Relaxed structures from a DFT study of the reaction O-H* + SiMe3(NMe2) → O-SiMe3* + HNMe2 (first ligand exchange) on hydroxylated monoclinic ZrO2(001), with 7.5 bridging OH per nm²

They can include metastable forms and reference structures, such as a clean host or a free molecule. Learned potentials proposed many of the starting structures, and made any amorphous part.

A slab (C5H31NO72SiZr32), relaxed in r2SCAN+rVV10 with the first 36 atoms held:
142
Lattice="10.2553 0 0 0 10.4642 0 0 0 30" pbc="T T F"
H 3.344 1.965 6.001
H 8.471 1.965 6.001
H 3.344 7.197 6
H 8.47 7.197 6.002
O 3.894 1.322 6.456
O 9.021 1.323 6.457
O 3.893 6.554 6.456
O 9.021 6.554 6.457
H 0.603 0.282 6.557
H 5.73 0.278 6.562
H 0.602 5.511 6.561
H 5.73 5.51 6.561
O 4.349 3.903 6.783
O 9.478 3.904 6.783
O 4.349 9.136 6.783
O 9.477 9.136 6.783
O 1.222 0.825 7.076
O 6.349 0.824 7.077
O 1.222 6.057 7.077
O 6.349 6.056 7.077
Zr 3.026 5.014 7.702
Zr 8.153 5.014 7.702
Zr 3.026 10.246 7.702
Zr 8.154 10.246 7.702
Zr 5.121 2.435 7.93
Zr 10.249 2.435 7.93
Zr 5.122 7.667 7.93
Zr 10.249 7.667 7.93
O 1.74 3.493 8.247
O 6.868 3.492 8.246
O 1.74 8.725 8.247
O 6.868 8.724 8.246
O 3.649 1.244 9.036
O 8.777 1.244 9.037
O 3.649 6.476 9.036
O 8.777 6.476 9.037
O 4.069 3.925 9.339
O 9.196 3.924 9.339
O 4.069 9.157 9.339
O 9.197 9.158 9.335
O 0.859 1.642 9.847
O 5.988 1.638 9.845
O 0.859 6.873 9.847
O 5.989 6.869 9.844
Zr 2.497 2.8 10.241
Zr 7.623 2.799 10.241
Zr 2.497 8.032 10.242
Zr 7.625 8.032 10.238
Zr 4.756 0.223 10.677
Zr 9.887 0.223 10.675
Zr 4.758 5.456 10.676
Zr 9.887 5.453 10.676
O 1.314 4.282 10.994
O 6.438 4.28 10.998
O 1.317 9.522 10.988
O 6.436 9.512 10.995
O 3.185 1.336 11.629
O 8.315 1.336 11.627
O 3.188 6.568 11.628
O 8.315 6.567 11.627
O 3.661 3.877 11.924
O 8.786 3.877 11.925
O 3.661 9.11 11.924
O 8.788 9.108 11.909
O 0.395 0.92 12.577
O 5.527 0.929 12.569
O 0.398 6.149 12.567
O 5.531 6.162 12.568
Zr 2.094 4.993 12.876
Zr 7.218 4.992 12.879
Zr 2.093 10.224 12.877
Zr 7.22 10.226 12.87
Zr 4.347 2.424 13.317
Zr 9.474 2.425 13.317
Zr 4.352 7.658 13.319
Zr 9.476 7.655 13.302
O 0.879 3.553 13.689
O 6.003 3.556 13.695
O 0.893 8.762 13.662
O 6.004 8.793 13.697
O 2.767 1.297 14.226
O 7.893 1.298 14.224
O 2.771 6.528 14.223
O 7.9 6.533 14.222
O 3.212 3.982 14.505
O 8.339 3.986 14.509
O 3.215 9.214 14.508
O 8.348 9.219 14.474
O 5.072 1.767 15.344
O 10.189 1.793 15.344
O 5.074 7.003 15.336
O 10.202 7.001 15.328
Zr 1.713 2.786 15.615
Zr 6.846 2.784 15.626
Zr 1.716 8.011 15.606
Zr 6.864 8.013 15.616
Zr 8.931 0.208 15.843
Zr 3.802 0.215 15.861
Zr 3.811 5.451 15.857
Zr 8.93 5.455 15.859
O 0.554 9.712 16.336
O 0.517 4.442 16.428
O 5.644 4.435 16.432
O 5.623 9.659 16.442
O 2.447 1.303 16.789
O 7.58 1.31 16.788
H 6.273 5.069 16.837
O 2.467 6.542 16.788
O 7.532 6.492 16.775
H 6.27 10.275 16.839
H 1.164 10.356 16.752
H 1.143 5.038 16.883
O 8.129 9.09 16.99
O 2.967 3.884 17.084
O 8.114 3.885 17.096
O 2.956 9.117 17.099
H 3.527 3.235 17.517
H 8.705 3.228 17.474
H 3.543 8.458 17.48
H 8.449 8.746 17.88
H 10.242 6.932 18.331
H 9.527 0.989 18.457
H 0.816 8.436 18.734
H 0.821 0.285 18.985
C 0.107 7.696 19.108
H 8.037 6.493 19.187
C 10.099 0.633 19.321
N 9.07 8.31 19.403
H 6.872 10.433 19.402
C 8.131 7.305 19.912
H 0.013 1.51 19.953
H 0.546 7.199 19.984
H 7.142 7.745 20.044
Si 9.096 9.845 20.278
C 7.337 10.448 20.391
H 7.323 1.02 20.739
H 8.459 6.882 20.873
H 6.721 9.863 21.076
H 0.636 9.303 21.913
C 9.844 9.609 21.977
H 9.809 0.075 22.549
H 9.308 8.849 22.551

A slab (C5H31NO72SiZr32), relaxed in r2SCAN+rVV10 with the first 36 atoms held:
142
Lattice="10.2553 0 0 0 10.4642 0 0 0 30" pbc="T T F"
H 3.344 1.965 6.001
H 8.471 1.965 6.001
H 3.344 7.197 6
H 8.47 7.197 6.002
O 3.894 1.322 6.456
O 9.021 1.323 6.457
O 3.893 6.554 6.456
O 9.021 6.554 6.457
H 0.603 0.282 6.557
H 5.73 0.278 6.562
H 0.602 5.511 6.561
H 5.73 5.51 6.561
O 4.349 3.903 6.783
O 9.478 3.904 6.783
O 4.349 9.136 6.783
O 9.477 9.136 6.783
O 1.222 0.825 7.076
O 6.349 0.824 7.077
O 1.222 6.057 7.077
O 6.349 6.056 7.077
Zr 3.026 5.014 7.702
Zr 8.153 5.014 7.702
Zr 3.026 10.246 7.702
Zr 8.154 10.246 7.702
Zr 5.121 2.435 7.93
Zr 10.249 2.435 7.93
Zr 5.122 7.667 7.93
Zr 10.249 7.667 7.93
O 1.74 3.493 8.247
O 6.868 3.492 8.246
O 1.74 8.725 8.247
O 6.868 8.724 8.246
O 3.649 1.244 9.036
O 8.777 1.244 9.037
O 3.649 6.476 9.036
O 8.777 6.476 9.037
O 4.071 3.926 9.334
O 9.196 3.925 9.339
O 4.069 9.156 9.339
O 9.196 9.157 9.339
O 0.86 1.639 9.847
O 5.988 1.639 9.846
O 0.858 6.874 9.847
O 5.988 6.872 9.846
Zr 2.498 2.8 10.237
Zr 7.624 2.8 10.241
Zr 2.496 8.031 10.241
Zr 7.624 8.031 10.241
Zr 4.759 0.221 10.675
Zr 9.887 0.223 10.677
Zr 4.758 5.455 10.675
Zr 9.884 5.456 10.677
O 1.314 4.289 10.986
O 6.442 4.287 10.992
O 1.312 9.514 10.996
O 6.442 9.513 10.995
O 3.187 1.333 11.625
O 8.315 1.336 11.629
O 3.186 6.568 11.629
O 8.312 6.569 11.631
O 3.662 3.874 11.906
O 8.787 3.878 11.921
O 3.659 9.108 11.926
O 8.789 9.108 11.926
O 0.398 0.92 12.572
O 5.53 0.921 12.564
O 0.396 6.156 12.573
O 5.523 6.156 12.576
Zr 2.095 4.994 12.865
Zr 7.22 4.994 12.877
Zr 2.09 10.223 12.877
Zr 7.222 10.225 12.878
Zr 4.353 2.423 13.3
Zr 9.471 2.422 13.314
Zr 4.346 7.658 13.321
Zr 9.474 7.657 13.319
O 0.888 3.541 13.667
O 6.013 3.543 13.676
O 0.881 8.777 13.692
O 6.005 8.788 13.692
O 2.776 1.301 14.215
O 7.89 1.296 14.226
O 2.762 6.53 14.228
O 7.892 6.532 14.229
O 3.23 3.985 14.468
O 8.339 3.983 14.504
O 3.21 9.221 14.512
O 8.341 9.216 14.509
O 5.067 1.771 15.332
O 10.191 1.776 15.327
O 5.059 7.027 15.346
O 10.199 7.002 15.351
Zr 1.736 2.771 15.581
Zr 6.835 2.787 15.617
Zr 1.718 8.015 15.626
Zr 6.838 8.024 15.621
Zr 3.805 5.433 15.843
Zr 3.796 0.224 15.866
Zr 8.931 0.225 15.862
Zr 8.921 5.452 15.86
O 0.497 4.43 16.387
O 5.676 4.484 16.379
O 0.513 9.67 16.42
O 5.639 9.674 16.436
H 1.146 5.079 16.727
O 2.373 1.241 16.76
O 7.579 1.315 16.79
H 6.294 5.112 16.805
O 2.455 6.526 16.798
O 7.571 6.545 16.796
H 1.144 10.319 16.805
H 6.262 10.275 16.89
O 2.991 3.838 16.956
O 8.095 3.889 17.093
O 2.982 9.105 17.096
O 8.093 9.124 17.091
H 8.671 3.224 17.481
H 3.581 8.447 17.459
H 8.656 8.472 17.515
H 2.792 3.766 17.94
H 0.236 2.312 18.139
H 0.801 5.774 18.749
C 0.085 2.27 19.221
H 4.317 2.412 19.228
H 9.468 5.254 19.336
H 2.799 1.546 19.445
H 9.266 2.321 19.422
H 4.411 4.781 19.399
H 0.432 1.291 19.558
N 2.659 3.642 19.603
C 0.27 5.345 19.603
C 3.388 2.388 19.807
H 2.956 5.721 19.758
C 3.481 4.791 19.98
Si 0.962 3.676 20.086
H 0.341 6.06 20.426
H 3.65 2.226 20.862
H 3.755 4.782 21.044
C 0.799 3.435 21.934
H 10.007 3.489 22.241
H 1.183 2.462 22.25
H 1.341 4.206 22.488

A slab (C5H31NO72SiZr32), relaxed in r2SCAN+rVV10 with the first 36 atoms held:
142
Lattice="10.2553 0 0 0 10.4642 0 0 0 30" pbc="T T F"
H 3.344 1.965 6.001
H 8.471 1.965 6.001
H 3.344 7.197 6
H 8.47 7.197 6.002
O 3.894 1.322 6.456
O 9.021 1.323 6.457
O 3.893 6.554 6.456
O 9.021 6.554 6.457
H 0.603 0.282 6.557
H 5.73 0.278 6.562
H 0.602 5.511 6.561
H 5.73 5.51 6.561
O 4.349 3.903 6.783
O 9.478 3.904 6.783
O 4.349 9.136 6.783
O 9.477 9.136 6.783
O 1.222 0.825 7.076
O 6.349 0.824 7.077
O 1.222 6.057 7.077
O 6.349 6.056 7.077
Zr 3.026 5.014 7.702
Zr 8.153 5.014 7.702
Zr 3.026 10.246 7.702
Zr 8.154 10.246 7.702
Zr 5.121 2.435 7.93
Zr 10.249 2.435 7.93
Zr 5.122 7.667 7.93
Zr 10.249 7.667 7.93
O 1.74 3.493 8.247
O 6.868 3.492 8.246
O 1.74 8.725 8.247
O 6.868 8.724 8.246
O 3.649 1.244 9.036
O 8.777 1.244 9.037
O 3.649 6.476 9.036
O 8.777 6.476 9.037
O 4.069 3.925 9.339
O 9.198 3.926 9.336
O 4.069 9.158 9.339
O 9.196 9.156 9.339
O 0.86 1.639 9.845
O 5.988 1.639 9.845
O 0.86 6.872 9.846
O 5.988 6.871 9.845
Zr 2.496 2.801 10.241
Zr 7.625 2.8 10.238
Zr 2.497 8.032 10.241
Zr 7.623 8.032 10.241
Zr 4.758 0.224 10.677
Zr 9.888 0.222 10.675
Zr 4.757 5.456 10.677
Zr 9.886 5.456 10.675
O 1.313 4.285 10.993
O 6.438 4.283 10.992
O 1.314 9.513 10.995
O 6.439 9.514 10.996
O 3.187 1.337 11.629
O 8.316 1.334 11.624
O 3.186 6.569 11.63
O 8.314 6.568 11.629
O 3.66 3.879 11.923
O 8.788 3.876 11.91
O 3.662 9.109 11.926
O 8.787 9.108 11.925
O 0.403 0.922 12.564
O 5.528 0.927 12.57
O 0.397 6.157 12.574
O 5.527 6.16 12.569
Zr 2.093 4.995 12.878
Zr 7.222 4.996 12.869
Zr 2.095 10.225 12.879
Zr 7.219 10.224 12.876
Zr 4.345 2.424 13.317
Zr 9.48 2.424 13.302
Zr 4.348 7.657 13.319
Zr 9.475 7.657 13.32
O 0.884 3.546 13.678
O 6.006 3.558 13.687
O 0.878 8.788 13.691
O 6.007 8.783 13.694
O 2.765 1.297 14.224
O 7.9 1.303 14.213
O 2.767 6.532 14.228
O 7.893 6.529 14.228
O 3.211 3.983 14.504
O 8.355 3.983 14.477
O 3.214 9.216 14.51
O 8.339 9.22 14.508
O 5.064 1.776 15.331
O 10.197 1.771 15.327
O 5.079 6.996 15.347
O 10.192 7.021 15.342
Zr 1.709 2.786 15.617
Zr 6.859 2.78 15.593
Zr 1.713 8.021 15.619
Zr 6.85 8.015 15.624
Zr 8.937 5.431 15.848
Zr 3.804 0.225 15.863
Zr 8.926 0.226 15.857
Zr 3.798 5.447 15.862
O 5.619 4.431 16.437
O 0.55 4.481 16.382
O 0.512 9.674 16.428
O 5.639 9.665 16.425
O 7.509 1.248 16.758
O 2.446 1.308 16.786
H 1.169 5.1 16.822
H 6.269 5.069 16.792
O 2.455 6.546 16.795
O 7.602 6.54 16.798
H 6.271 10.307 16.816
H 1.133 10.277 16.881
O 8.115 3.841 16.975
O 2.968 3.881 17.089
O 2.965 9.124 17.092
O 8.109 9.115 17.092
H 3.542 3.222 17.492
H 3.53 8.467 17.507
H 8.702 8.46 17.471
H 7.921 3.692 17.95
H 5.449 2.022 18.192
H 8.183 0.614 19.066
H 7.4 5.703 19.138
C 5.215 2.074 19.258
H 4.515 2.895 19.427
H 9.542 4.586 19.41
H 4.702 1.149 19.534
H 5.914 4.841 19.533
N 7.664 3.669 19.634
H 9.604 2.87 19.808
C 6.966 4.949 19.802
C 9.072 3.799 20.01
C 7.864 0.756 20.099
Si 6.787 2.263 20.255
H 7.29 10.334 20.382
H 8.741 0.799 20.748
H 7.024 5.319 20.835
H 9.205 4.063 21.069
C 6.337 2.545 22.051
H 5.66 3.393 22.175
H 5.838 1.665 22.465
H 7.223 2.733 22.662

A slab (C5H31NO72SiZr32), relaxed in r2SCAN+rVV10 with the first 36 atoms held:
142
Lattice="10.2553 0 0 0 10.4642 0 0 0 30" pbc="T T F"
H 3.344 1.965 6.001
H 8.471 1.965 6.001
H 3.344 7.197 6
H 8.47 7.197 6.002
O 3.894 1.322 6.456
O 9.021 1.323 6.457
O 3.894 6.554 6.456
O 9.021 6.554 6.456
H 0.603 0.282 6.557
H 5.73 0.278 6.562
H 0.602 5.511 6.561
H 5.73 5.51 6.561
O 4.349 3.903 6.783
O 9.478 3.904 6.783
O 4.349 9.136 6.783
O 9.477 9.136 6.783
O 1.222 0.825 7.076
O 6.349 0.824 7.078
O 1.222 6.057 7.077
O 6.349 6.056 7.077
Zr 3.026 5.014 7.702
Zr 8.153 5.014 7.702
Zr 3.026 10.246 7.702
Zr 8.154 10.246 7.702
Zr 5.121 2.435 7.93
Zr 10.249 2.435 7.93
Zr 5.122 7.667 7.93
Zr 10.249 7.667 7.93
O 1.74 3.493 8.247
O 6.868 3.492 8.246
O 1.74 8.725 8.247
O 6.868 8.724 8.246
O 3.649 1.244 9.036
O 8.777 1.244 9.037
O 3.649 6.476 9.036
O 8.777 6.476 9.036
O 4.07 3.925 9.335
O 9.196 3.925 9.339
O 4.068 9.156 9.341
O 9.198 9.158 9.339
O 0.861 1.637 9.845
O 5.987 1.64 9.847
O 0.86 6.871 9.845
O 5.988 6.872 9.845
Zr 2.498 2.799 10.238
Zr 7.624 2.799 10.24
Zr 2.494 8.032 10.242
Zr 7.625 8.031 10.24
Zr 4.759 0.222 10.676
Zr 9.888 0.223 10.677
Zr 4.758 5.455 10.674
Zr 9.884 5.455 10.676
O 1.309 4.28 10.993
O 6.441 4.285 10.991
O 1.313 9.513 11.001
O 6.442 9.515 10.991
O 3.187 1.334 11.627
O 8.317 1.336 11.629
O 3.186 6.568 11.628
O 8.314 6.569 11.628
O 3.66 3.875 11.909
O 8.786 3.879 11.923
O 3.658 9.11 11.93
O 8.791 9.108 11.923
O 0.403 0.926 12.573
O 5.529 0.921 12.566
O 0.4 6.16 12.567
O 5.524 6.155 12.572
Zr 2.093 4.994 12.869
Zr 7.219 4.992 12.876
Zr 2.095 10.225 12.885
Zr 7.22 10.223 12.875
Zr 4.349 2.422 13.305
Zr 9.471 2.422 13.315
Zr 4.345 7.655 13.318
Zr 9.479 7.657 13.314
O 6.009 3.546 13.679
O 0.87 3.562 13.691
O 0.887 8.779 13.694
O 6.011 8.777 13.679
O 2.775 1.304 14.223
O 7.885 1.294 14.223
O 2.762 6.531 14.226
O 7.902 6.527 14.223
O 3.217 3.985 14.471
O 8.336 3.98 14.506
O 3.219 9.225 14.526
O 8.342 9.211 14.502
O 5.068 1.772 15.334
O 10.182 1.777 15.326
O 5.069 7.008 15.331
O 10.208 6.995 15.348
Zr 1.721 2.778 15.599
Zr 6.842 2.783 15.615
Zr 1.722 8.014 15.629
Zr 6.844 8.011 15.603
Zr 3.81 5.43 15.84
Zr 3.792 0.233 15.886
Zr 8.929 0.219 15.854
Zr 8.932 5.445 15.86
O 5.679 4.48 16.389
O 5.639 9.648 16.401
O 0.505 9.666 16.416
O 0.496 4.431 16.453
O 2.33 1.234 16.755
O 7.597 1.319 16.792
H 1.151 5.066 16.807
H 6.306 5.125 16.778
O 2.474 6.532 16.796
O 7.576 6.531 16.787
H 1.137 10.328 16.783
H 6.24 10.224 16.907
O 3.011 3.825 16.962
O 8.098 3.883 17.092
O 2.971 9.112 17.113
O 8.083 9.117 17.085
H 8.675 3.217 17.476
H 3.57 8.445 17.464
H 8.652 8.47 17.511
H 4.86 1.756 17.874
H 3.041 3.623 17.945
H 4.01 0.497 18.822
C 4.791 1.261 18.85
H 5.751 0.78 19.05
H 0.943 3.019 19.068
H 5.86 4.358 19.089
H 1.915 1.569 19.312
H 1.893 5.2 19.456
N 2.937 3.386 19.619
C 1.724 2.571 19.695
H 3.572 5.364 19.964
Si 4.439 2.598 20.105
C 5.805 3.861 20.06
C 2.678 4.75 20.073
H 6.764 3.358 20.208
H 1.336 2.503 20.72
H 5.709 4.622 20.838
H 2.351 4.788 21.122
H 3.496 1.086 21.84
C 4.273 1.853 21.812
H 5.209 1.384 22.123
H 4.021 2.611 22.558

A slab (C3H24O72SiZr32), relaxed in r2SCAN+rVV10 with the first 36 atoms held:
132
Lattice="10.2553 0 0 0 10.4642 0 0 0 30" pbc="T T F"
H 3.344 1.965 6.001
H 8.471 1.965 6.001
H 3.344 7.197 6
H 8.47 7.197 6.002
O 3.894 1.322 6.456
O 9.021 1.323 6.457
O 3.893 6.554 6.456
O 9.021 6.554 6.457
H 0.603 0.282 6.557
H 5.73 0.278 6.562
H 0.602 5.511 6.561
H 5.73 5.51 6.561
O 4.349 3.903 6.783
O 9.478 3.904 6.783
O 4.349 9.136 6.783
O 9.477 9.136 6.783
O 1.222 0.825 7.076
O 6.349 0.824 7.077
O 1.222 6.057 7.077
O 6.349 6.056 7.077
Zr 3.026 5.014 7.702
Zr 8.153 5.014 7.702
Zr 3.026 10.246 7.702
Zr 8.154 10.246 7.702
Zr 5.121 2.435 7.93
Zr 10.249 2.435 7.93
Zr 5.122 7.667 7.93
Zr 10.249 7.667 7.93
O 1.74 3.493 8.247
O 6.868 3.492 8.246
O 1.74 8.725 8.247
O 6.868 8.724 8.246
O 3.649 1.244 9.036
O 8.777 1.244 9.037
O 3.649 6.476 9.036
O 8.777 6.476 9.037
O 4.069 3.925 9.338
O 9.197 3.925 9.338
O 4.068 9.156 9.34
O 9.197 9.157 9.339
O 0.861 1.639 9.845
O 5.988 1.64 9.846
O 0.86 6.871 9.845
O 5.988 6.872 9.846
Zr 2.497 2.801 10.239
Zr 7.624 2.801 10.24
Zr 2.495 8.033 10.241
Zr 7.625 8.032 10.24
Zr 4.759 0.223 10.675
Zr 9.887 0.224 10.676
Zr 4.758 5.456 10.676
Zr 9.885 5.456 10.675
O 1.312 4.284 10.994
O 6.442 4.288 10.991
O 1.313 9.515 10.997
O 6.441 9.513 10.994
O 3.187 1.336 11.626
O 8.315 1.336 11.628
O 3.186 6.57 11.628
O 8.314 6.569 11.629
O 3.66 3.879 11.919
O 8.787 3.879 11.921
O 3.659 9.112 11.926
O 8.789 9.109 11.924
O 0.402 0.927 12.569
O 5.529 0.922 12.565
O 0.401 6.16 12.568
O 5.525 6.158 12.573
Zr 2.094 4.996 12.873
Zr 7.221 4.994 12.876
Zr 2.093 10.228 12.88
Zr 7.221 10.225 12.875
Zr 4.351 2.421 13.308
Zr 9.475 2.425 13.313
Zr 4.348 7.66 13.315
Zr 9.476 7.657 13.316
O 6.014 3.542 13.673
O 0.882 3.554 13.686
O 0.884 8.782 13.692
O 6.006 8.786 13.69
O 2.772 1.305 14.22
O 7.893 1.297 14.222
O 2.769 6.532 14.224
O 7.897 6.53 14.225
O 3.217 3.986 14.498
O 8.342 3.984 14.501
O 3.215 9.226 14.514
O 8.341 9.214 14.503
O 5.07 1.768 15.33
O 10.194 1.779 15.324
O 5.062 7.016 15.339
O 10.204 6.998 15.34
Zr 1.72 2.781 15.607
Zr 6.846 2.78 15.608
Zr 1.719 8.016 15.622
Zr 6.843 8.018 15.614
Zr 3.811 5.443 15.847
Zr 3.796 0.228 15.871
Zr 8.933 0.221 15.856
Zr 8.931 5.448 15.86
O 0.517 4.44 16.428
O 5.68 4.474 16.359
O 0.509 9.667 16.417
O 5.634 9.662 16.426
O 2.356 1.25 16.752
O 7.597 1.318 16.787
H 1.154 5.086 16.799
H 6.296 5.09 16.805
O 2.447 6.521 16.784
O 7.58 6.541 16.787
H 1.138 10.306 16.818
H 6.246 10.235 16.925
O 3.033 3.825 17.044
O 8.097 3.886 17.082
O 2.973 9.11 17.093
O 8.085 9.122 17.08
H 8.644 3.236 17.531
H 3.558 8.466 17.502
H 8.628 8.479 17.543
H 5.383 2.138 18.242
Si 3.331 3.512 18.648
H 4.006 1.119 18.742
C 4.508 2.078 18.894
H 5.093 5.26 18.953
H 1.25 2.255 19.098
H 3.467 5.928 19.211
H 1.007 3.988 19.374
C 4.103 5.055 19.374
C 1.709 3.161 19.501
H 4.889 2.083 19.92
H 4.24 4.94 20.453
H 1.856 3.01 20.573

A slab (C3H24O72SiZr32), relaxed in r2SCAN+rVV10 with the first 36 atoms held:
132
Lattice="10.2553 0 0 0 10.4642 0 0 0 30" pbc="T T F"
H 3.344 1.965 6.001
H 8.471 1.965 6.001
H 3.344 7.197 6
H 8.47 7.197 6.002
O 3.894 1.322 6.456
O 9.021 1.323 6.457
O 3.893 6.554 6.456
O 9.021 6.554 6.457
H 0.603 0.282 6.557
H 5.73 0.278 6.562
H 0.602 5.511 6.561
H 5.73 5.51 6.561
O 4.349 3.903 6.783
O 9.478 3.904 6.783
O 4.349 9.136 6.783
O 9.477 9.136 6.783
O 1.222 0.825 7.076
O 6.349 0.824 7.077
O 1.222 6.057 7.077
O 6.349 6.056 7.077
Zr 3.026 5.014 7.702
Zr 8.153 5.014 7.702
Zr 3.026 10.246 7.702
Zr 8.154 10.246 7.702
Zr 5.121 2.435 7.93
Zr 10.249 2.435 7.93
Zr 5.122 7.667 7.93
Zr 10.249 7.667 7.93
O 1.74 3.493 8.247
O 6.868 3.492 8.246
O 1.74 8.725 8.247
O 6.868 8.724 8.246
O 3.649 1.244 9.036
O 8.777 1.244 9.037
O 3.649 6.476 9.036
O 8.777 6.476 9.037
O 4.069 3.925 9.338
O 9.197 3.925 9.338
O 4.068 9.156 9.34
O 9.197 9.157 9.339
O 0.861 1.639 9.845
O 5.988 1.639 9.845
O 0.86 6.872 9.845
O 5.988 6.872 9.846
Zr 2.497 2.8 10.24
Zr 7.624 2.801 10.24
Zr 2.495 8.032 10.241
Zr 7.625 8.031 10.24
Zr 4.759 0.222 10.675
Zr 9.887 0.223 10.676
Zr 4.758 5.456 10.676
Zr 9.885 5.456 10.676
O 1.312 4.283 10.993
O 6.442 4.287 10.991
O 1.313 9.514 10.997
O 6.44 9.512 10.994
O 3.188 1.336 11.626
O 8.316 1.337 11.628
O 3.187 6.57 11.628
O 8.314 6.569 11.629
O 3.659 3.878 11.919
O 8.787 3.879 11.921
O 3.659 9.111 11.927
O 8.789 9.109 11.924
O 0.402 0.926 12.569
O 5.529 0.922 12.564
O 0.4 6.159 12.569
O 5.526 6.158 12.573
Zr 2.093 4.994 12.874
Zr 7.22 4.993 12.877
Zr 2.093 10.226 12.881
Zr 7.22 10.223 12.876
Zr 4.35 2.42 13.308
Zr 9.474 2.424 13.312
Zr 4.347 7.658 13.316
Zr 9.476 7.656 13.316
O 6.013 3.542 13.673
O 0.881 3.553 13.685
O 0.884 8.781 13.692
O 6.005 8.786 13.691
O 2.773 1.304 14.219
O 7.893 1.295 14.221
O 2.769 6.531 14.225
O 7.896 6.529 14.225
O 3.217 3.985 14.498
O 8.342 3.982 14.502
O 3.216 9.225 14.516
O 8.34 9.212 14.504
O 5.071 1.765 15.328
O 10.193 1.778 15.323
O 5.063 7.013 15.339
O 10.203 6.998 15.34
Zr 1.718 2.781 15.606
Zr 6.847 2.78 15.609
Zr 1.718 8.015 15.623
Zr 6.843 8.017 15.616
Zr 3.81 5.442 15.848
Zr 3.796 0.228 15.873
Zr 8.933 0.22 15.856
Zr 8.931 5.448 15.86
O 0.516 4.439 16.428
O 5.679 4.471 16.361
O 0.508 9.665 16.416
O 5.633 9.659 16.429
O 2.354 1.25 16.751
O 7.598 1.319 16.786
H 1.153 5.083 16.801
H 6.295 5.083 16.813
O 2.449 6.521 16.786
O 7.583 6.542 16.788
H 1.137 10.304 16.818
H 6.243 10.229 16.933
O 3.03 3.825 17.046
O 8.095 3.887 17.083
O 2.971 9.111 17.095
O 8.085 9.123 17.081
H 8.64 3.237 17.535
H 3.553 8.466 17.506
H 8.63 8.481 17.544
H 5.332 2.081 18.192
Si 3.325 3.503 18.649
H 3.965 1.101 18.785
C 4.488 2.055 18.887
H 5.1 5.235 18.962
H 1.21 2.289 19.065
H 3.48 5.914 19.228
H 1.02 4.017 19.411
C 4.11 5.034 19.383
C 1.699 3.165 19.499
H 4.919 2.083 19.892
H 4.248 4.911 20.461
H 1.848 2.966 20.563

A slab (C3H24O72SiZr32), relaxed in r2SCAN+rVV10 with the first 36 atoms held:
132
Lattice="10.2553 0 0 0 10.4642 0 0 0 30" pbc="T T F"
H 3.344 1.965 6.001
H 8.471 1.965 6.001
H 3.344 7.197 6
H 8.47 7.197 6.002
O 3.894 1.322 6.456
O 9.021 1.323 6.457
O 3.894 6.554 6.456
O 9.021 6.554 6.456
H 0.603 0.282 6.557
H 5.73 0.278 6.562
H 0.602 5.511 6.561
H 5.73 5.51 6.561
O 4.349 3.903 6.783
O 9.478 3.904 6.783
O 4.349 9.136 6.783
O 9.477 9.136 6.783
O 1.222 0.825 7.076
O 6.349 0.824 7.078
O 1.222 6.057 7.077
O 6.349 6.056 7.077
Zr 3.026 5.014 7.702
Zr 8.153 5.014 7.702
Zr 3.026 10.246 7.702
Zr 8.154 10.246 7.702
Zr 5.121 2.435 7.93
Zr 10.249 2.435 7.93
Zr 5.122 7.667 7.93
Zr 10.249 7.667 7.93
O 1.74 3.493 8.247
O 6.868 3.492 8.246
O 1.74 8.725 8.247
O 6.868 8.724 8.246
O 3.649 1.244 9.036
O 8.777 1.244 9.037
O 3.649 6.476 9.036
O 8.777 6.476 9.036
O 4.07 3.925 9.338
O 9.196 3.925 9.338
O 4.068 9.156 9.339
O 9.197 9.157 9.339
O 0.861 1.639 9.845
O 5.988 1.639 9.846
O 0.86 6.872 9.845
O 5.988 6.872 9.846
Zr 2.497 2.8 10.24
Zr 7.624 2.8 10.24
Zr 2.495 8.032 10.241
Zr 7.625 8.031 10.24
Zr 4.76 0.222 10.675
Zr 9.887 0.223 10.676
Zr 4.758 5.456 10.675
Zr 9.885 5.455 10.676
O 1.312 4.283 10.993
O 6.442 4.286 10.991
O 1.312 9.514 10.998
O 6.441 9.512 10.994
O 3.188 1.335 11.626
O 8.316 1.336 11.628
O 3.187 6.569 11.628
O 8.315 6.569 11.629
O 3.66 3.877 11.92
O 8.788 3.879 11.921
O 3.659 9.11 11.926
O 8.79 9.109 11.924
O 0.402 0.925 12.569
O 5.529 0.922 12.565
O 0.401 6.158 12.569
O 5.526 6.157 12.574
Zr 2.093 4.994 12.874
Zr 7.22 4.992 12.877
Zr 2.093 10.226 12.88
Zr 7.221 10.223 12.877
Zr 4.351 2.42 13.307
Zr 9.474 2.424 13.312
Zr 4.347 7.658 13.316
Zr 9.476 7.655 13.316
O 6.013 3.542 13.674
O 0.882 3.552 13.686
O 0.883 8.78 13.691
O 6.005 8.786 13.692
O 2.773 1.303 14.219
O 7.895 1.294 14.221
O 2.77 6.53 14.224
O 7.897 6.528 14.225
O 3.217 3.984 14.499
O 8.342 3.981 14.502
O 3.215 9.224 14.514
O 8.341 9.212 14.505
O 5.072 1.766 15.329
O 10.196 1.777 15.325
O 5.063 7.014 15.34
O 10.204 6.997 15.34
Zr 1.72 2.78 15.608
Zr 6.847 2.78 15.61
Zr 1.719 8.015 15.622
Zr 6.843 8.017 15.616
Zr 3.811 5.442 15.848
Zr 3.797 0.227 15.871
Zr 8.934 0.219 15.857
Zr 8.932 5.447 15.861
O 0.517 4.44 16.427
O 5.68 4.472 16.362
O 0.51 9.665 16.417
O 5.635 9.66 16.429
O 2.36 1.25 16.752
O 7.599 1.319 16.787
H 1.154 5.087 16.797
H 6.296 5.085 16.812
O 2.448 6.521 16.784
O 7.583 6.542 16.788
H 1.139 10.303 16.821
H 6.246 10.234 16.927
O 3.032 3.826 17.047
O 8.096 3.886 17.084
O 2.973 9.109 17.093
O 8.086 9.123 17.082
H 8.642 3.236 17.534
H 3.554 8.465 17.507
H 8.632 8.482 17.544
H 5.403 2.172 18.271
H 4.028 1.13 18.73
Si 3.325 3.516 18.653
C 4.514 2.094 18.903
H 5.047 5.306 18.941
H 1.251 2.24 19.086
H 3.412 5.924 19.253
H 0.995 3.97 19.375
C 4.076 5.066 19.384
C 1.702 3.146 19.497
H 4.872 2.089 19.937
H 4.246 4.937 20.456
H 1.846 2.987 20.569
